Relaxed point defects in Mg2InSc7TiSe2Te14 (R3m)

Each is one defect in a periodic cell, named by the atoms that it adds and removes. Nearby atoms may have rearranged, and its site needn't be the most stable one. Unless it was free, the lattice is the bulk crystal's, which may come from another functional.

One interstitial Cu atom (CuInMg2Sc7Se2Te14Ti, net moment 0.9 μB), relaxed in r2SCAN+rVV10 with the lattice free:
28
Lattice="4.1907 7.2585 0 4.1907 -7.2585 0 0 19.3559 -13.625" pbc="T T T"
Te 4.188 16.934 -12.419
Te 2.093 20.564 -12.121
Te 6.282 20.564 -12.121
Te 4.188 24.191 -12.121
Cu 4.188 12.095 -11.08
Ti 4.188 21.773 -10.764
In 4.188 16.934 -9.666
Te 1.889 15.607 -8.846
Te 6.486 15.607 -8.846
Te 4.188 19.588 -8.846
Se 4.188 12.095 -8.612
Sc 4.188 9.821 -7.142
Sc 2.219 13.232 -7.142
Sc 6.157 13.232 -7.142
Te 4.188 7.256 -5.663
Te 2.16 10.924 -5.406
Te 6.215 10.924 -5.406
Te 4.188 14.436 -5.406
Mg 4.188 2.417 -4.234
Sc 4.188 12.095 -3.621
Mg 4.188 7.256 -2.927
Te 1.995 5.99 -1.871
Te 6.38 5.99 -1.871
Te 4.188 9.787 -1.871
Se 4.188 2.417 -1.676
Sc 4.188 0.138 -0.226
Sc 2.214 3.556 -0.226
Sc 6.161 3.556 -0.226
